Relaxed point defects in Sr2RhO3 (Immm)

Each is one defect in a periodic cell, named by the atoms that it adds and removes. Nearby atoms may have rearranged, and its site needn't be the most stable one. Unless it was free, the lattice is the bulk crystal's, which may come from another functional.

One interstitial He atom (HeO24Rh8Sr16), relaxed in r2SCAN with the lattice free:
49
Lattice="-1.8146 1.9212 -6.5019 7.2548 -0.0029 0.0002 1.8188 -13.4466 -6.5025" pbc="T T T"
Sr 1.82 -9.604 -11.056
Sr 5.447 -9.619 -11.055
O 3.633 -11.53 -10.892
O 7.261 -11.526 -10.887
O -0.001 -7.688 -10.897
O 3.643 -7.692 -10.891
O 1.823 -9.609 -8.579
O 5.446 -9.608 -8.575
O 1.81 -5.76 -8.573
O 5.459 -5.838 -8.572
Sr 3.634 -11.522 -8.409
Sr 7.261 -11.521 -8.408
Sr 3.638 -7.696 -8.426
Sr 7.261 -7.694 -8.426
Sr 0.051 -3.845 -8.386
Sr 3.578 -3.835 -8.387
O 1.821 -11.527 -6.483
O 5.448 -11.531 -6.482
Rh 1.822 -9.592 -6.488
Rh 5.448 -9.595 -6.482
O 1.827 -7.688 -6.489
O 5.447 -7.689 -6.467
Rh 1.83 -5.787 -6.478
Rh 5.435 -5.789 -6.493
O 1.813 -3.843 -6.473
O 5.439 -3.843 -6.527
Rh 1.815 -1.895 -6.475
Rh 5.438 -1.894 -6.49
O 1.812 0.008 -6.48
O 5.441 0.006 -6.459
Rh 1.814 1.906 -6.481
Rh 5.441 1.905 -6.476
Sr 7.265 -7.749 -4.557
Sr -0.006 -3.781 -4.579
Sr 3.63 -3.847 -4.559
Sr 3.636 -7.678 -4.54
Sr 0 0.013 -4.532
Sr 3.627 -0.001 -4.533
O 1.91 -5.772 -4.411
O 5.353 -5.749 -4.419
O 1.805 -1.906 -4.386
O 5.448 -1.927 -4.393
He 7.256 -5.759 -3.241
O 3.63 -3.842 -2.066
O 7.251 -3.768 -2.064
O 0 0.001 -2.065
O 3.629 0.002 -2.068
Sr 1.812 -1.92 -1.919
Sr 5.443 -1.919 -1.921

One interstitial B atom (BO36Rh12Sr24, net moment 9 μB), relaxed in r2SCAN with the lattice free:
73
Lattice="-5.3989 -1.9026 6.4602 -5.3989 1.9026 -6.4602 -0.0001 -19.444 12.7986" pbc="T T T"
O -3.597 -0.104 -2.081
O -7.112 0.068 -2.072
Sr -5.399 -1.914 -1.911
Rh -3.597 -3.962 -0.123
Rh -7.351 -3.894 -0.047
O -7.147 -1.922 0.035
Rh -3.597 -0.045 0.026
O -3.597 -2.015 0.153
Sr -5.495 -5.955 1.62
Sr -5.397 -9.811 1.793
Sr -8.996 -1.902 1.932
Sr -5.455 -1.87 1.915
Sr -1.74 -1.87 1.915
O -7.21 -7.79 2.011
O -3.597 -7.841 1.974
O -7.151 -3.952 2.003
O -3.597 -4.453 2.515
B -3.597 -5.34 3.589
O -4.818 -5.682 4.167
O -2.377 -5.682 4.167
O -5.394 -13.633 4.283
O -5.418 -9.794 4.267
O -8.996 -5.789 4.335
Sr -7.196 -11.731 4.448
Sr -3.597 -8.057 4.439
O -5.481 -1.834 4.388
Sr -3.597 -11.731 4.456
Sr -7.22 -7.932 4.452
Sr -7.194 -3.817 4.549
Sr -3.597 -3.273 4.91
O -5.329 -7.769 6.238
O -1.866 -7.769 6.238
Rh -8.996 -9.785 6.349
O -8.996 -7.828 6.313
Rh -5.477 -17.48 6.393
O -5.404 -15.545 6.374
Rh -5.406 -13.62 6.374
O -8.996 -11.727 6.362
O -5.406 -11.687 6.382
O -1.789 -11.687 6.382
Rh -5.377 -9.744 6.362
Rh -1.817 -9.744 6.362
Rh -5.242 -5.797 6.413
O -5.447 -3.825 6.496
Sr -7.098 -7.857 8.08
Sr -7.209 -15.558 8.273
Sr -3.597 -15.562 8.272
Sr -7.197 -11.714 8.253
Sr -3.597 -11.693 8.257
Sr -3.597 -7.781 8.282
O -8.996 -13.646 8.446
O -5.4 -13.621 8.45
O -1.795 -13.621 8.45
O -5.409 -17.52 8.457
O -5.383 -9.692 8.471
O -5.442 -5.854 8.464
O -3.597 -15.564 10.732
O -7.2 -15.536 10.743
O -7.175 -11.696 10.727
O -3.597 -11.667 10.719
Sr -5.387 -17.479 10.919
Sr -1.807 -17.479 10.919
Sr -8.996 -17.377 10.917
Sr -5.397 -13.633 10.909
Sr -5.374 -9.834 10.912
O -3.597 -17.524 12.805
O -7.189 -17.448 12.834
Rh -3.597 -15.57 12.816
Rh -7.187 -15.523 12.834
Rh -7.117 -19.382 12.853
Sr -5.385 -17.46 14.734
O -7.185 -19.422 14.917
O -3.597 -19.446 14.918

One interstitial P atom (O36PRh12Sr24, net moment 3.3 μB), relaxed in r2SCAN with the lattice free:
73
Lattice="-5.3791 -2.0289 6.4661 -5.441 1.8842 -6.5607 -0.1374 -19.5707 13.0244" pbc="T T T"
O -7.209 0.456 -2.496
O -3.811 -0.073 -2.077
Sr -5.449 -2.225 -1.978
Rh -7.616 -0.594 -0.93
Rh -10.723 -0.177 -0.16
Rh -7.391 -4.083 -0.011
Rh -3.757 -4.008 -0.018
O -3.731 -1.994 -0.005
O -7.471 -2.171 0.241
Sr -5.552 -6.014 1.849
Sr -1.982 -1.997 1.793
Sr -5.473 -9.788 1.875
Sr -5.492 -2.269 1.92
Sr -9.254 -2.243 1.909
O -7.305 -7.932 2.028
O -3.693 -7.877 2.074
O -7.349 -4.127 2.099
O -3.729 -4.035 2.083
O -9.119 -6.037 4.341
O -5.531 -2.135 4.348
O -5.48 -13.646 4.404
O -5.464 -9.856 4.39
O -5.568 -6.028 4.375
O -1.934 -5.906 4.431
Sr -7.28 -11.785 4.534
Sr -7.311 -7.932 4.531
Sr -3.903 -4.323 4.476
Sr -3.596 -11.709 4.596
Sr -3.69 -7.932 4.562
Sr -7.375 -4.043 4.566
O -5.4 -15.719 6.358
O -9.062 -11.815 6.418
Rh -9.074 -9.9 6.435
O -9.098 -7.984 6.441
Rh -5.441 -13.716 6.469
O -5.432 -11.792 6.504
O -1.897 -11.722 6.489
Rh -5.469 -9.877 6.483
Rh -1.868 -9.805 6.497
O -5.508 -7.93 6.477
O -1.873 -7.905 6.478
Rh -5.534 -5.975 6.487
O -5.523 -4.008 6.484
Sr -7.181 -15.715 8.313
Sr -3.61 -15.574 8.343
Sr -7.255 -11.82 8.386
Sr -3.629 -11.783 8.432
Sr -7.299 -7.951 8.382
Sr -3.678 -7.931 8.413
O -5.29 -17.574 8.451
O -8.93 -13.705 8.536
O -5.397 -13.786 8.554
O -1.779 -13.633 8.622
O -5.465 -9.858 8.567
O -5.513 -5.993 8.576
O -3.587 -15.675 10.837
Sr -9.085 -17.49 10.924
Sr -5.394 -17.519 10.922
O -7.225 -15.7 10.855
O -7.239 -11.829 10.873
O -3.65 -11.775 10.904
Sr -5.422 -13.758 11.05
Sr -1.804 -17.568 11.122
Sr -5.458 -9.877 11.055
Rh -4.215 -19.53 13.049
O -3.471 -17.644 12.971
Rh -7.122 -15.685 12.991
Rh -3.593 -15.656 12.964
O -6.82 -17.712 13.149
P -6.406 -19.211 13.425
O -6.814 -19.447 14.932
O -3.76 -19.496 15.059
Sr -5.178 -17.269 15.072

One interstitial C atom (CO36Rh12Sr24, net moment 3.3 μB), relaxed in r2SCAN with the lattice free:
73
Lattice="-5.4214 -1.9528 6.5362 -5.4201 1.9519 -6.5354 -0.0026 -19.4118 13.1042" pbc="T T T"
O -7.257 -0.015 -2.083
O -3.575 -0.011 -2.084
Sr -5.418 -1.911 -1.928
Rh -7.207 -3.88 -0.007
Rh -3.628 -3.88 -0.008
O -7.212 -1.944 0.008
O -3.624 -1.943 0.006
Rh -7.282 -0.016 0.012
Rh -3.549 -0.016 0.011
Sr -5.418 -5.815 1.946
Sr -8.934 -2.133 1.945
Sr -1.903 -2.136 1.943
Sr -5.418 -1.941 1.917
Sr -5.418 -9.673 1.967
O -7.23 -7.749 2.1
O -3.606 -7.749 2.1
O -7.204 -3.903 2.105
O -3.633 -3.904 2.104
O -5.418 -13.419 4.393
O -5.418 -5.851 4.431
O -9.036 -5.827 4.435
O -1.8 -5.827 4.435
O -5.416 -2.012 4.384
O -5.418 -9.68 4.456
Sr -7.206 -11.585 4.629
Sr -3.631 -11.585 4.63
Sr -7.223 -7.747 4.606
Sr -3.613 -7.746 4.606
Sr -7.221 -3.941 4.61
Sr -3.614 -3.943 4.61
O -5.406 -15.416 6.121
Rh -5.417 -13.521 6.49
O -9.051 -11.604 6.542
O -1.787 -11.603 6.542
Rh -9.039 -9.702 6.539
Rh -1.798 -9.701 6.539
O -9.035 -7.776 6.537
O -1.801 -7.776 6.537
Rh -5.418 -5.841 6.533
O -5.419 -3.883 6.47
O -5.422 -11.591 6.62
Rh -5.418 -9.67 6.554
O -5.417 -7.758 6.554
C -5.419 -17.444 8.119
Sr -7.311 -15.317 8.48
Sr -3.522 -15.318 8.477
Sr -7.215 -11.599 8.494
Sr -3.622 -11.598 8.493
Sr -7.222 -7.787 8.482
Sr -3.614 -7.786 8.482
O -5.417 -13.628 8.62
O -5.418 -5.822 8.647
O -9.023 -13.528 8.658
O -1.812 -13.527 8.657
O -5.419 -9.678 8.655
O -5.431 -17.885 9.231
O -7.201 -15.504 10.979
O -3.633 -15.505 10.979
O -7.215 -11.638 10.983
O -3.622 -11.638 10.982
Sr -8.941 -17.406 11.082
Sr -1.885 -17.404 11.085
Sr -5.418 -13.586 11.129
Sr -5.419 -9.691 11.14
Sr -5.414 -17.46 11.539
O -7.288 -17.453 13.148
O -3.541 -17.453 13.149
Rh -7.238 -15.475 13.089
Rh -3.596 -15.474 13.089
Sr -5.418 -17.447 15.055
O -7.284 -19.408 15.191
O -3.553 -19.408 15.189
Rh -5.415 -21.245 19.474

One interstitial Na atom (NaO36Rh12Sr24, net moment 0.9 μB), relaxed in r2SCAN with the lattice free:
73
Lattice="-5.4468 -1.9302 6.4893 -5.4468 1.9302 -6.4893 0 -19.3065 12.9774" pbc="T T T"
O -7.261 -0.013 -2.087
O -3.631 -0.013 -2.087
Sr -5.446 -1.895 -1.927
Rh -7.289 -3.852 0.006
Rh -3.602 -3.852 0.006
O -7.267 -1.918 0.009
O -3.625 -1.918 0.009
Rh -7.265 -0.004 0.006
Rh -3.626 -0.004 0.006
Sr -5.446 -9.653 1.904
Sr -5.446 -5.797 1.918
Sr -5.446 -1.952 1.926
Sr -9.071 -1.944 1.929
Sr -1.821 -1.944 1.929
O -7.211 -7.733 2.044
O -3.681 -7.733 2.044
O -7.272 -3.866 2.09
O -3.619 -3.866 2.09
O -5.446 -13.518 4.417
O -5.446 -9.669 4.409
O -9.063 -5.752 4.387
O -5.446 -5.797 4.396
O -1.829 -5.752 4.387
O -5.446 -1.937 4.399
Sr -7.268 -11.582 4.539
Sr -3.623 -11.582 4.539
Sr -7.251 -7.731 4.547
Sr -3.641 -7.731 4.547
Sr -7.264 -3.87 4.551
Sr -3.628 -3.87 4.551
O -9.141 -11.605 6.413
O -1.751 -11.605 6.413
Rh -9.113 -9.638 6.424
Rh -1.779 -9.638 6.424
O -5.446 -15.45 6.504
Rh -5.446 -13.501 6.507
O -5.446 -11.591 6.512
Rh -5.446 -9.679 6.502
O -9.057 -7.715 6.475
O -5.446 -7.727 6.493
O -1.834 -7.715 6.475
Rh -5.446 -5.783 6.486
O -5.446 -3.872 6.485
Rh -5.446 -1.958 6.488
Sr -7.484 -11.573 8.246
Sr -3.407 -11.573 8.246
Sr -7.258 -15.47 8.403
Sr -3.634 -15.47 8.403
Sr -7.271 -7.726 8.394
Sr -3.621 -7.726 8.394
O -5.446 -17.395 8.576
O -9.095 -13.524 8.56
O -5.446 -13.497 8.622
O -1.796 -13.524 8.56
O -5.446 -9.683 8.622
O -5.446 -5.797 8.574
Na -5.446 -11.587 9.843
O -7.352 -11.569 10.823
O -3.539 -11.569 10.823
O -7.269 -15.526 10.866
O -3.622 -15.526 10.866
Sr -5.446 -17.453 11.036
Sr -9.091 -17.391 11.049
Sr -1.801 -17.391 11.049
Sr -5.446 -13.857 11.134
Sr -5.446 -9.328 11.166
O -7.267 -17.415 12.986
O -3.625 -17.415 12.986
Rh -7.257 -15.504 12.96
Rh -3.635 -15.504 12.96
Sr -5.446 -17.385 14.918
O -7.259 -19.316 15.067
O -3.633 -19.316 15.067
